Relaxed surfaces of Ti3Cu3O (Fd-3m)

Miller indices refer to the conventional cell with roughly a = 11.2 Å. A slab's termination, or an adsorbate's site, needn't be the most stable one. Unless it was free, the lattice is the bulk crystal's, which may come from another functional.

A (111) slab (24 Cu, 8 O and 24 Ti atoms), relaxed in RPBE with the first 21 atoms held:
56
Lattice="8.0313 0 0 -4.0157 6.9553 0 0 0 26.3052" pbc="T T F"
Ti 4.538 0.302 11.612
Ti 7.509 0.302 11.612
Ti 6.023 2.874 11.612
O 0 2.318 12.005
O 4.016 2.318 12.005
Cu -2.008 5.796 12.005
O 2.008 5.796 12.005
Ti 2.008 1.763 12.398
Ti 0.523 4.335 12.398
Ti 3.493 4.335 12.398
Cu -2.008 4.223 13.908
Cu -3.371 6.583 13.908
Cu -0.645 6.583 13.908
Ti -0.523 2.017 14.037
Ti 4.538 2.017 14.037
Ti 2.008 6.4 14.037
Cu 2.008 3.478 14.434
Cu 2.008 1.159 15.284
O 6.023 1.159 15.284
Cu 0 4.637 15.284
Cu 4.016 4.637 15.284
Cu -0.673 1.93 7.358
Cu 4.688 1.93 7.358
Cu 2.008 6.573 7.358
Ti 2.008 1.703 7.653
Ti 0.471 4.365 7.653
Ti 3.545 4.365 7.653
Cu -2.008 5.796 7.853
Cu -2.008 3.482 8.703
O 2.008 3.478 8.732
Cu -4.012 6.953 8.703
Cu -0.004 6.953 8.703
Cu 6.023 1.159 9.558
Ti 0.538 2.629 9.971
Ti 3.478 2.629 9.971
Ti 2.008 5.175 9.971
Cu 2.008 0.4 10.101
Cu -0.657 5.016 10.101
Cu 4.673 5.016 10.101
Cu -2.008 5.796 16.119
Ti 4.495 0.277 16.476
Ti 7.552 0.277 16.476
Ti 6.023 2.924 16.476
Cu 0.695 2.719 16.703
Cu 3.321 2.719 16.703
Cu 2.008 4.994 16.703
Ti 2.008 0.523 18.109
Ti -0.551 4.955 18.109
Ti 4.566 4.955 18.109
Ti -0.581 1.983 18.739
Ti 4.596 1.983 18.739
O -2.008 3.534 18.652
Ti 2.008 6.467 18.739
O -3.967 6.927 18.652
O -0.049 6.927 18.652
Cu 2.008 3.478 18.774

A (111) slab with N added as an adsorbate (24 Cu, 1 N, 8 O and 24 Ti atoms), relaxed in RPBE with the first 39 atoms held:
57
Lattice="8.0313 0 0 -4.0157 6.9553 0 0 0 26.3052" pbc="T T F"
Cu -0.673 1.93 6.107
Cu 4.688 1.93 6.107
Cu 2.008 6.573 6.107
Ti 2.008 1.703 6.403
Ti 0.471 4.365 6.403
Ti 3.545 4.365 6.403
Cu -2.008 5.796 6.602
Cu -2.008 3.482 7.453
O 2.008 3.478 7.482
Cu -4.011 6.953 7.453
Cu -0.004 6.953 7.453
Cu 6.023 1.159 8.307
Ti 0.537 2.629 8.721
Ti 3.478 2.629 8.721
Ti 2.008 5.176 8.721
Cu 2.008 0.4 8.851
Cu -0.658 5.017 8.851
Cu 4.673 5.017 8.851
Ti 4.538 0.302 10.362
Ti 7.509 0.302 10.362
Ti 6.023 2.874 10.362
O 0 2.318 10.755
O 4.016 2.318 10.755
Cu -2.008 5.796 10.755
O 2.008 5.796 10.755
Ti 2.008 1.763 11.148
Ti 0.523 4.335 11.148
Ti 3.493 4.335 11.148
Cu -2.008 4.223 12.658
Cu -3.371 6.583 12.658
Cu -0.645 6.583 12.658
Ti -0.523 2.017 12.787
Ti 4.538 2.017 12.787
Ti 2.008 6.4 12.787
Cu 2.008 3.478 13.184
Cu 2.008 1.159 14.034
O 6.023 1.159 14.034
Cu 0 4.637 14.034
Cu 4.016 4.637 14.034
Cu -2.008 5.796 14.83
Ti 4.516 0.289 15.237
Ti 7.531 0.289 15.237
Ti 6.024 2.9 15.237
Cu 0.676 2.709 15.459
Cu 3.34 2.709 15.459
Cu 2.008 5.015 15.459
Ti 2.008 0.542 16.798
Ti -0.534 4.945 16.798
Ti 4.55 4.945 16.798
O -2.008 3.588 17.313
O -3.92 6.9 17.312
O -0.095 6.9 17.313
Cu 2.008 3.477 17.506
Ti -0.581 1.983 17.636
Ti 4.596 1.983 17.636
Ti 2.008 6.466 17.636
N 6.023 1.159 18.622

A (111) slab with N added as an adsorbate (24 Cu, 1 N, 8 O and 24 Ti atoms), relaxed in RPBE with the first 38 atoms held:
57
Lattice="8.0313 0 0 -4.0157 6.9553 0 0 0 26.3052" pbc="T T F"
Ti -0.581 1.983 6.317
Ti 4.596 1.983 6.317
Cu 2.008 3.478 6.281
Ti 2.008 6.467 6.317
O -2.008 3.534 6.403
O -3.967 6.927 6.403
O -0.049 6.927 6.403
Ti 2.008 0.523 6.946
Ti -0.551 4.955 6.946
Ti 4.566 4.955 6.946
Cu 0.695 2.719 8.353
Cu 3.321 2.719 8.353
Cu 2.008 4.994 8.353
Ti 4.495 0.277 8.579
Ti 7.552 0.277 8.579
Ti 6.023 2.924 8.579
Cu -2.008 5.796 8.936
Cu 2.008 1.159 9.772
O 6.023 1.159 9.772
Cu 0 4.637 9.772
Cu 4.016 4.637 9.772
Cu 2.008 3.478 10.621
Ti -0.523 2.017 11.018
Ti 4.538 2.017 11.018
Ti 2.008 6.4 11.018
Cu -2.008 4.223 11.148
Cu -3.371 6.583 11.148
Cu -0.645 6.583 11.148
Ti 2.008 1.763 12.658
Ti 0.523 4.335 12.658
Ti 3.493 4.335 12.658
O 0 2.318 13.05
O 4.016 2.318 13.05
Cu -2.008 5.796 13.05
O 2.008 5.796 13.05
Ti 4.538 0.302 13.443
Ti 7.509 0.302 13.443
Ti 6.023 2.874 13.443
Cu 2.008 0.401 14.965
Cu -0.657 5.016 14.965
Cu 4.672 5.016 14.965
Ti 0.504 2.609 15.09
Ti 3.512 2.609 15.09
Ti 2.008 5.214 15.09
Cu 6.023 1.159 15.459
O 2.008 3.478 16.158
Cu -2.008 3.501 16.351
Cu -3.995 6.944 16.351
Cu -0.02 6.944 16.351
Cu -2.008 5.796 17.246
Ti 2.008 1.81 17.554
Cu -0.709 1.909 17.629
Cu 4.725 1.909 17.629
Ti 0.564 4.311 17.554
Ti 3.452 4.311 17.554
Cu 2.008 6.615 17.629
N 2.008 3.478 18.569

A (111) slab (24 Cu, 8 O and 24 Ti atoms, net moment 13 μB), relaxed in r2SCAN with the first 28 atoms held:
56
Lattice="7.896 0 0 -3.948 6.8381 0 0 0 26.1098" pbc="T T F"
Cu 5.922 1.14 6.334
Ti 0.558 2.602 6.291
Ti 3.39 2.602 6.291
Ti 1.974 5.054 6.291
O 1.974 1.09 6.42
O -0.043 4.583 6.42
O 3.991 4.583 6.42
Ti -1.974 4.035 6.952
Ti -3.415 6.53 6.952
Ti -0.533 6.53 6.952
Cu -0.686 1.883 8.334
Cu 4.634 1.883 8.334
Cu 1.974 6.491 8.334
Ti 1.974 1.685 8.549
Ti 0.472 4.286 8.549
Ti 3.476 4.286 8.549
Cu -1.974 5.698 8.915
Cu 0 0 9.717
Cu 3.948 0 9.717
Cu -1.974 3.419 9.717
O 1.974 3.419 9.717
Cu 5.922 1.14 10.53
Ti 0.505 2.571 10.935
Ti 3.443 2.571 10.935
Ti 1.974 5.115 10.935
Cu 1.974 0.387 11.063
Cu -0.652 4.935 11.063
Cu 4.6 4.935 11.063
Ti 4.461 0.296 12.567
Ti 7.383 0.296 12.567
Ti 5.922 2.827 12.567
Cu -1.974 5.698 12.925
O -0.001 2.279 12.955
O 3.949 2.279 12.955
O 1.974 5.699 12.955
Ti 1.974 1.73 13.331
Ti 0.512 4.263 13.331
Ti 3.436 4.263 13.331
Cu -1.974 4.185 14.805
Cu -3.285 6.455 14.805
Cu -0.663 6.455 14.805
Ti -0.506 1.987 15.003
Ti 4.454 1.987 15.003
Ti 1.974 6.283 15.003
Cu 1.974 3.419 15.339
Cu 1.974 1.147 16.158
O 5.922 1.14 16.246
Cu 0.006 4.555 16.158
Cu 3.942 4.555 16.158
Cu -1.974 5.698 16.906
Ti 4.343 0.228 17.23
Ti 7.501 0.228 17.23
Ti 5.922 2.963 17.23
Cu 0.699 2.683 17.481
Cu 3.249 2.683 17.481
Cu 1.974 4.892 17.481

A (111) slab with O added as an adsorbate (24 Cu, 9 O and 24 Ti atoms, net moment 10.6 μB), relaxed in r2SCAN with the first 28 atoms held:
57
Lattice="7.896 0 0 -3.948 6.8381 0 0 0 26.1098" pbc="T T F"
Cu 0.698 2.683 6.135
Cu 3.25 2.683 6.135
Cu 1.974 4.892 6.135
Ti 4.344 0.229 6.387
Ti 7.5 0.229 6.387
Ti 5.922 2.962 6.387
Cu -1.974 5.698 6.711
O 5.922 1.14 7.374
Cu 1.974 1.148 7.457
Cu 0.007 4.555 7.457
Cu 3.941 4.555 7.457
Cu 1.974 3.419 8.277
Ti -0.508 1.986 8.62
Ti 4.456 1.986 8.62
Ti 1.974 6.285 8.62
Cu -1.974 4.179 8.806
Cu -3.29 6.458 8.806
Cu -0.658 6.458 8.806
Ti 1.974 1.723 10.275
Ti 0.505 4.267 10.275
Ti 3.443 4.267 10.275
O 0 2.279 10.669
O 3.948 2.279 10.669
Cu -1.974 5.698 10.669
O 1.974 5.698 10.669
Ti 4.453 0.291 11.063
Ti 7.391 0.291 11.063
Ti 5.922 2.836 11.063
Cu 1.974 0.39 12.548
Cu -0.65 4.934 12.548
Cu 4.598 4.934 12.548
Ti 0.499 2.568 12.686
Ti 3.449 2.568 12.686
Ti 1.974 5.122 12.686
Cu 5.922 1.14 13.067
Cu 3.959 0.007 13.888
Cu 7.885 0.007 13.888
O 1.974 3.419 13.908
Cu 5.922 3.406 13.888
Cu -1.974 5.698 14.679
Ti 1.974 1.694 15.072
Ti 0.48 4.281 15.072
Ti 3.468 4.281 15.072
Cu -0.681 1.886 15.279
Cu 4.629 1.886 15.279
Cu 1.974 6.485 15.279
Ti -1.974 4.017 16.636
Ti -3.43 6.539 16.636
Ti -0.518 6.539 16.636
O 1.974 1.045 17.146
O -0.082 4.606 17.146
O 4.03 4.606 17.146
Cu 5.922 1.14 17.278
Ti 0.538 2.59 17.38
Ti 3.41 2.59 17.38
Ti 1.974 5.078 17.38
O 1.974 3.419 18.395

A (111) slab with O2H added as an adsorbate (24 Cu, 1 H, 10 O and 24 Ti atoms, net moment 13 μB), relaxed in r2SCAN with the first 28 atoms held:
59
Lattice="7.896 0 0 -3.948 6.8381 0 0 0 26.1098" pbc="T T F"
Cu 0.698 2.683 6.135
Cu 3.25 2.683 6.135
Cu 1.974 4.892 6.135
Ti 4.344 0.229 6.387
Ti 7.5 0.229 6.387
Ti 5.922 2.962 6.387
Cu -1.974 5.698 6.711
O 5.922 1.14 7.374
Cu 1.974 1.148 7.457
Cu 0.007 4.555 7.457
Cu 3.941 4.555 7.457
Cu 1.974 3.419 8.277
Ti -0.508 1.986 8.62
Ti 4.456 1.986 8.62
Ti 1.974 6.285 8.62
Cu -1.974 4.179 8.806
Cu -3.29 6.458 8.806
Cu -0.658 6.458 8.806
Ti 1.974 1.723 10.275
Ti 0.505 4.267 10.275
Ti 3.443 4.267 10.275
O 0 2.279 10.669
O 3.948 2.279 10.669
Cu -1.974 5.698 10.669
O 1.974 5.698 10.669
Ti 4.453 0.291 11.063
Ti 7.391 0.291 11.063
Ti 5.922 2.836 11.063
Cu 1.975 0.387 12.545
Cu -0.652 4.935 12.549
Cu 4.599 4.929 12.544
Ti 0.501 2.557 12.686
Ti 3.448 2.56 12.682
Ti 1.975 5.115 12.681
Cu 5.925 1.139 13.079
Cu -0.001 0.002 13.891
Cu 3.953 0.035 13.895
O 1.98 3.414 13.888
Cu 5.902 3.398 13.902
Cu -1.966 5.699 14.681
Ti 0.454 4.285 15.036
Ti 1.995 1.703 15.097
Ti 3.484 4.261 15.072
Cu 1.97 6.462 15.231
Cu -0.671 1.889 15.261
Cu 4.635 1.887 15.392
Ti -0.524 6.525 16.636
Ti -3.411 6.551 16.649
Ti -1.98 4.022 16.661
O 3.967 4.616 17.115
Cu 6.063 1.003 17.247
O 1.998 1.11 17.174
O -0.025 4.575 17.177
Ti 0.593 2.6 17.32
Ti 1.982 5.047 17.305
Ti 3.44 2.621 17.63
O 4.292 3.127 19.247
H 4.801 1.26 19.279
O 3.953 1.727 19.495

A (111) slab (24 Cu, 8 O and 24 Ti atoms, net moment 12.7 μB), relaxed in r2SCAN with the first 28 atoms held:
56
Lattice="7.896 0 0 -3.948 6.8381 0 0 0 26.1098" pbc="T T F"
Cu 0.698 2.683 6.135
Cu 3.25 2.683 6.135
Cu 1.974 4.892 6.135
Ti 4.344 0.229 6.387
Ti 7.5 0.229 6.387
Ti 5.922 2.962 6.387
Cu -1.974 5.698 6.711
O 5.922 1.14 7.374
Cu 1.974 1.148 7.457
Cu 0.007 4.555 7.457
Cu 3.941 4.555 7.457
Cu 1.974 3.419 8.277
Ti -0.508 1.986 8.62
Ti 4.456 1.986 8.62
Ti 1.974 6.285 8.62
Cu -1.974 4.179 8.806
Cu -3.29 6.458 8.806
Cu -0.658 6.458 8.806
Ti 1.974 1.723 10.275
Ti 0.505 4.267 10.275
Ti 3.443 4.267 10.275
O 0 2.279 10.669
O 3.948 2.279 10.669
Cu -1.974 5.698 10.669
O 1.974 5.698 10.669
Ti 4.453 0.291 11.063
Ti 7.391 0.291 11.063
Ti 5.922 2.836 11.063
Cu 1.974 0.387 12.546
Cu -0.652 4.935 12.546
Cu 4.6 4.935 12.546
Ti 0.498 2.567 12.688
Ti 3.448 2.568 12.687
Ti 1.974 5.122 12.688
Cu 5.922 1.14 13.076
Cu 3.956 0.004 13.891
Cu 7.887 0.004 13.891
O 1.974 3.419 13.9
Cu 5.922 3.41 13.892
Cu -1.974 5.699 14.693
Ti 1.974 1.682 15.063
Ti 0.471 4.286 15.064
Ti 3.475 4.286 15.067
Cu -0.687 1.882 15.28
Cu 4.635 1.882 15.279
Cu 1.974 6.49 15.28
Ti -1.973 4.036 16.661
Ti -3.413 6.531 16.661
Ti -0.533 6.529 16.658
O 1.977 1.089 17.19
O -0.042 4.585 17.192
O 3.994 4.584 17.193
Cu 5.92 1.138 17.278
Ti 0.561 2.603 17.319
Ti 3.392 2.601 17.32
Ti 1.976 5.055 17.321

A (111) slab with C added as an adsorbate (1 C, 24 Cu, 8 O and 24 Ti atoms), relaxed in RPBE with the first 39 atoms held:
57
Lattice="8.0313 0 0 -4.0157 6.9553 0 0 0 26.3052" pbc="T T F"
Cu -0.673 1.93 6.107
Cu 4.688 1.93 6.107
Cu 2.008 6.573 6.107
Ti 2.008 1.703 6.403
Ti 0.471 4.365 6.403
Ti 3.545 4.365 6.403
Cu -2.008 5.796 6.602
Cu -2.008 3.482 7.453
O 2.008 3.478 7.482
Cu -4.011 6.953 7.453
Cu -0.004 6.953 7.453
Cu 6.023 1.159 8.307
Ti 0.537 2.629 8.721
Ti 3.478 2.629 8.721
Ti 2.008 5.176 8.721
Cu 2.008 0.4 8.851
Cu -0.658 5.017 8.851
Cu 4.673 5.017 8.851
Ti 4.538 0.302 10.362
Ti 7.509 0.302 10.362
Ti 6.023 2.874 10.362
O 0 2.318 10.755
O 4.016 2.318 10.755
Cu -2.008 5.796 10.755
O 2.008 5.796 10.755
Ti 2.008 1.763 11.148
Ti 0.523 4.335 11.148
Ti 3.493 4.335 11.148
Cu -2.008 4.223 12.658
Cu -3.371 6.583 12.658
Cu -0.645 6.583 12.658
Ti -0.523 2.017 12.787
Ti 4.538 2.017 12.787
Ti 2.008 6.4 12.787
Cu 2.008 3.478 13.184
Cu 2.008 1.159 14.034
O 6.023 1.159 14.034
Cu 0 4.637 14.034
Cu 4.016 4.637 14.034
Cu -2.008 5.796 14.814
Ti 4.52 0.291 15.239
Ti 7.527 0.291 15.239
Ti 6.023 2.895 15.239
Cu 0.672 2.707 15.466
Cu 3.343 2.707 15.466
Cu 2.008 5.02 15.466
Ti 2.008 0.545 16.774
Ti -0.532 4.944 16.774
Ti 4.547 4.944 16.774
O -2.008 3.575 17.283
O -3.931 6.907 17.283
O -0.084 6.907 17.283
Cu 2.008 3.478 17.509
Ti -0.59 1.978 17.706
Ti 4.605 1.978 17.706
Ti 2.008 6.477 17.706
C 6.023 1.159 18.767

A (111) slab with C added as an adsorbate (1 C, 24 Cu, 8 O and 24 Ti atoms), relaxed in RPBE with the first 38 atoms held:
57
Lattice="8.0313 0 0 -4.0157 6.9553 0 0 0 26.3052" pbc="T T F"
Ti -0.581 1.983 6.317
Ti 4.596 1.983 6.317
Cu 2.008 3.478 6.281
Ti 2.008 6.467 6.317
O -2.008 3.534 6.403
O -3.967 6.927 6.403
O -0.049 6.927 6.403
Ti 2.008 0.523 6.946
Ti -0.551 4.955 6.946
Ti 4.566 4.955 6.946
Cu 0.695 2.719 8.353
Cu 3.321 2.719 8.353
Cu 2.008 4.994 8.353
Ti 4.495 0.277 8.579
Ti 7.552 0.277 8.579
Ti 6.023 2.924 8.579
Cu -2.008 5.796 8.936
Cu 2.008 1.159 9.772
O 6.023 1.159 9.772
Cu 0 4.637 9.772
Cu 4.016 4.637 9.772
Cu 2.008 3.478 10.621
Ti -0.523 2.017 11.018
Ti 4.538 2.017 11.018
Ti 2.008 6.4 11.018
Cu -2.008 4.223 11.148
Cu -3.371 6.583 11.148
Cu -0.645 6.583 11.148
Ti 2.008 1.763 12.658
Ti 0.523 4.335 12.658
Ti 3.493 4.335 12.658
O 0 2.318 13.05
O 4.016 2.318 13.05
Cu -2.008 5.796 13.05
O 2.008 5.796 13.05
Ti 4.538 0.302 13.443
Ti 7.509 0.302 13.443
Ti 6.023 2.874 13.443
Cu 2.008 0.401 14.964
Cu -0.657 5.016 14.964
Cu 4.673 5.016 14.964
Ti 0.51 2.613 15.087
Ti 3.506 2.612 15.088
Ti 2.008 5.207 15.087
Cu 6.024 1.159 15.465
O 2.008 3.478 16.179
Cu -2.008 3.495 16.347
Cu -4 6.946 16.348
Cu -0.015 6.947 16.347
Cu -2.007 5.796 17.219
Ti 2.008 1.811 17.574
Cu -0.71 1.908 17.646
Cu 4.726 1.908 17.646
Ti 0.565 4.311 17.574
Ti 3.451 4.311 17.574
Cu 2.008 6.616 17.646
C 2.008 3.477 18.674

A (111) slab with H added as an adsorbate (24 Cu, 1 H, 8 O and 24 Ti atoms), relaxed in RPBE with the first 39 atoms held:
57
Lattice="8.0313 0 0 -4.0157 6.9553 0 0 0 26.3052" pbc="T T F"
Cu -0.673 1.93 6.107
Cu 4.688 1.93 6.107
Cu 2.008 6.573 6.107
Ti 2.008 1.703 6.403
Ti 0.471 4.365 6.403
Ti 3.545 4.365 6.403
Cu -2.008 5.796 6.602
Cu -2.008 3.482 7.453
O 2.008 3.478 7.482
Cu -4.011 6.953 7.453
Cu -0.004 6.953 7.453
Cu 6.023 1.159 8.307
Ti 0.537 2.629 8.721
Ti 3.478 2.629 8.721
Ti 2.008 5.176 8.721
Cu 2.008 0.4 8.851
Cu -0.658 5.017 8.851
Cu 4.673 5.017 8.851
Ti 4.538 0.302 10.362
Ti 7.509 0.302 10.362
Ti 6.023 2.874 10.362
O 0 2.318 10.755
O 4.016 2.318 10.755
Cu -2.008 5.796 10.755
O 2.008 5.796 10.755
Ti 2.008 1.763 11.148
Ti 0.523 4.335 11.148
Ti 3.493 4.335 11.148
Cu -2.008 4.223 12.658
Cu -3.371 6.583 12.658
Cu -0.645 6.583 12.658
Ti -0.523 2.017 12.787
Ti 4.538 2.017 12.787
Ti 2.008 6.4 12.787
Cu 2.008 3.478 13.184
Cu 2.008 1.159 14.034
O 6.023 1.159 14.034
Cu 0 4.637 14.034
Cu 4.016 4.637 14.034
Cu -2.008 5.796 14.873
Ti 4.503 0.282 15.233
Ti 7.544 0.282 15.233
Ti 6.023 2.913 15.234
Cu 0.69 2.717 15.451
Cu 3.326 2.717 15.451
Cu 2.008 5 15.451
Ti 2.008 0.544 16.854
Ti -0.533 4.945 16.854
Ti 4.549 4.945 16.854
O -2.008 3.559 17.389
O -3.946 6.916 17.388
O -0.07 6.916 17.388
Ti -0.589 1.979 17.526
Ti 4.605 1.979 17.526
Cu 2.008 3.477 17.505
Ti 2.008 6.478 17.525
H 6.023 1.16 18.657

A (111) slab with H added as an adsorbate (24 Cu, 1 H, 8 O and 24 Ti atoms), relaxed in RPBE with the first 38 atoms held:
57
Lattice="8.0313 0 0 -4.0157 6.9553 0 0 0 26.3052" pbc="T T F"
Ti -0.581 1.983 6.317
Ti 4.596 1.983 6.317
Cu 2.008 3.478 6.281
Ti 2.008 6.467 6.317
O -2.008 3.534 6.403
O -3.967 6.927 6.403
O -0.049 6.927 6.403
Ti 2.008 0.523 6.946
Ti -0.551 4.955 6.946
Ti 4.566 4.955 6.946
Cu 0.695 2.719 8.353
Cu 3.321 2.719 8.353
Cu 2.008 4.994 8.353
Ti 4.495 0.277 8.579
Ti 7.552 0.277 8.579
Ti 6.023 2.924 8.579
Cu -2.008 5.796 8.936
Cu 2.008 1.159 9.772
O 6.023 1.159 9.772
Cu 0 4.637 9.772
Cu 4.016 4.637 9.772
Cu 2.008 3.478 10.621
Ti -0.523 2.017 11.018
Ti 4.538 2.017 11.018
Ti 2.008 6.4 11.018
Cu -2.008 4.223 11.148
Cu -3.371 6.583 11.148
Cu -0.645 6.583 11.148
Ti 2.008 1.763 12.658
Ti 0.523 4.335 12.658
Ti 3.493 4.335 12.658
O 0 2.318 13.05
O 4.016 2.318 13.05
Cu -2.008 5.796 13.05
O 2.008 5.796 13.05
Ti 4.538 0.302 13.443
Ti 7.509 0.302 13.443
Ti 6.023 2.874 13.443
Cu 2.008 0.4 14.954
Cu -0.657 5.016 14.954
Cu 4.673 5.016 14.954
Ti 0.521 2.619 15.09
Ti 3.495 2.619 15.09
Ti 2.008 5.195 15.09
Cu 6.023 1.159 15.495
O 2.008 3.478 16.257
Cu -2.008 3.492 16.359
Cu -4.003 6.948 16.359
Cu -0.013 6.948 16.359
Cu -2.008 5.796 17.227
Ti 2.008 1.758 17.431
Ti 0.519 4.337 17.431
Ti 3.497 4.337 17.431
Cu -0.686 1.922 17.692
Cu 4.702 1.922 17.692
Cu 2.008 6.588 17.692
H 2.008 3.478 18.57

A (111) slab with H added as an adsorbate (24 Cu, 1 H, 8 O and 24 Ti atoms), relaxed in RPBE with the first 38 atoms held:
57
Lattice="8.0313 0 0 -4.0157 6.9553 0 0 0 26.3052" pbc="T T F"
Ti -0.581 1.983 6.317
Ti 4.596 1.983 6.317
Cu 2.008 3.478 6.281
Ti 2.008 6.467 6.317
O -2.008 3.534 6.403
O -3.967 6.927 6.403
O -0.049 6.927 6.403
Ti 2.008 0.523 6.946
Ti -0.551 4.955 6.946
Ti 4.566 4.955 6.946
Cu 0.695 2.719 8.353
Cu 3.321 2.719 8.353
Cu 2.008 4.994 8.353
Ti 4.495 0.277 8.579
Ti 7.552 0.277 8.579
Ti 6.023 2.924 8.579
Cu -2.008 5.796 8.936
Cu 2.008 1.159 9.772
O 6.023 1.159 9.772
Cu 0 4.637 9.772
Cu 4.016 4.637 9.772
Cu 2.008 3.478 10.621
Ti -0.523 2.017 11.018
Ti 4.538 2.017 11.018
Ti 2.008 6.4 11.018
Cu -2.008 4.223 11.148
Cu -3.371 6.583 11.148
Cu -0.645 6.583 11.148
Ti 2.008 1.763 12.658
Ti 0.523 4.335 12.658
Ti 3.493 4.335 12.658
O 0 2.318 13.05
O 4.016 2.318 13.05
Cu -2.008 5.796 13.05
O 2.008 5.796 13.05
Ti 4.538 0.302 13.443
Ti 7.509 0.302 13.443
Ti 6.023 2.874 13.443
Cu 4.673 5.016 14.947
Cu 2.008 0.399 14.955
Cu -0.658 5.017 14.955
Ti 0.545 2.633 15.076
Ti 3.476 2.624 15.086
Ti 2.003 5.176 15.086
Cu 6.029 1.163 15.51
Cu 0.005 0.002 16.348
Cu -2.004 3.481 16.348
O 2.012 3.48 16.339
Cu -0.001 6.954 16.35
Cu -1.999 5.801 17.195
Ti 1.982 1.698 17.417
Ti 0.454 4.345 17.417
Ti 3.578 4.384 17.365
Cu 4.675 1.933 17.693
Cu 2.004 6.56 17.693
Cu -0.704 1.912 17.752
H 0.699 2.722 18.519

A (111) slab with OH added as an adsorbate (24 Cu, 1 H, 9 O and 24 Ti atoms), relaxed in RPBE with the first 39 atoms held:
58
Lattice="8.0313 0 0 -4.0157 6.9553 0 0 0 26.3052" pbc="T T F"
Cu -0.673 1.93 6.107
Cu 4.688 1.93 6.107
Cu 2.008 6.573 6.107
Ti 2.008 1.703 6.403
Ti 0.471 4.365 6.403
Ti 3.545 4.365 6.403
Cu -2.008 5.796 6.602
Cu -2.008 3.482 7.453
O 2.008 3.478 7.482
Cu -4.011 6.953 7.453
Cu -0.004 6.953 7.453
Cu 6.023 1.159 8.307
Ti 0.537 2.629 8.721
Ti 3.478 2.629 8.721
Ti 2.008 5.176 8.721
Cu 2.008 0.4 8.851
Cu -0.658 5.017 8.851
Cu 4.673 5.017 8.851
Ti 4.538 0.302 10.362
Ti 7.509 0.302 10.362
Ti 6.023 2.874 10.362
O 0 2.318 10.755
O 4.016 2.318 10.755
Cu -2.008 5.796 10.755
O 2.008 5.796 10.755
Ti 2.008 1.763 11.148
Ti 0.523 4.335 11.148
Ti 3.493 4.335 11.148
Cu -2.008 4.223 12.658
Cu -3.371 6.583 12.658
Cu -0.645 6.583 12.658
Ti -0.523 2.017 12.787
Ti 4.538 2.017 12.787
Ti 2.008 6.4 12.787
Cu 2.008 3.478 13.184
Cu 2.008 1.159 14.034
O 6.023 1.159 14.034
Cu 0 4.637 14.034
Cu 4.016 4.637 14.034
Cu -2.008 5.796 14.866
Ti 4.516 0.289 15.254
Ti 7.531 0.289 15.255
Ti 6.023 2.899 15.256
Cu 0.695 2.719 15.439
Cu 3.321 2.719 15.439
Cu 2.008 4.994 15.439
Ti 2.008 0.546 16.847
Ti -0.531 4.944 16.848
Ti 4.547 4.944 16.848
O -2.008 3.573 17.382
O -3.934 6.909 17.383
O -0.082 6.909 17.382
Ti -0.523 2.017 17.531
Ti 4.54 2.017 17.531
Cu 2.009 3.478 17.513
Ti 2.008 6.401 17.529
O 6.024 1.158 18.846
H 6.025 1.155 19.817

A (111) slab with OH added as an adsorbate (24 Cu, 1 H, 9 O and 24 Ti atoms), relaxed in RPBE with the first 38 atoms held:
58
Lattice="8.0313 0 0 -4.0157 6.9553 0 0 0 26.3052" pbc="T T F"
Ti -0.581 1.983 6.317
Ti 4.596 1.983 6.317
Cu 2.008 3.478 6.281
Ti 2.008 6.467 6.317
O -2.008 3.534 6.403
O -3.967 6.927 6.403
O -0.049 6.927 6.403
Ti 2.008 0.523 6.946
Ti -0.551 4.955 6.946
Ti 4.566 4.955 6.946
Cu 0.695 2.719 8.353
Cu 3.321 2.719 8.353
Cu 2.008 4.994 8.353
Ti 4.495 0.277 8.579
Ti 7.552 0.277 8.579
Ti 6.023 2.924 8.579
Cu -2.008 5.796 8.936
Cu 2.008 1.159 9.772
O 6.023 1.159 9.772
Cu 0 4.637 9.772
Cu 4.016 4.637 9.772
Cu 2.008 3.478 10.621
Ti -0.523 2.017 11.018
Ti 4.538 2.017 11.018
Ti 2.008 6.4 11.018
Cu -2.008 4.223 11.148
Cu -3.371 6.583 11.148
Cu -0.645 6.583 11.148
Ti 2.008 1.763 12.658
Ti 0.523 4.335 12.658
Ti 3.493 4.335 12.658
O 0 2.318 13.05
O 4.016 2.318 13.05
Cu -2.008 5.796 13.05
O 2.008 5.796 13.05
Ti 4.538 0.302 13.443
Ti 7.509 0.302 13.443
Ti 6.023 2.874 13.443
Cu 2.008 0.401 14.947
Cu -0.657 5.016 14.947
Cu 4.672 5.016 14.947
Ti 0.516 2.617 15.107
Ti 3.5 2.616 15.108
Ti 2.008 5.2 15.107
Cu 6.023 1.159 15.456
Cu -2.008 3.497 16.347
O 2.008 3.478 16.294
Cu -3.999 6.945 16.348
Cu -0.017 6.945 16.348
Cu -2.008 5.796 17.217
Ti 2.007 1.681 17.409
Ti 0.452 4.376 17.409
Ti 3.563 4.376 17.41
Cu -0.713 1.907 17.646
Cu 4.728 1.907 17.646
Cu 2.008 6.618 17.646
O 2.007 3.478 18.687
H 2.006 3.479 19.657
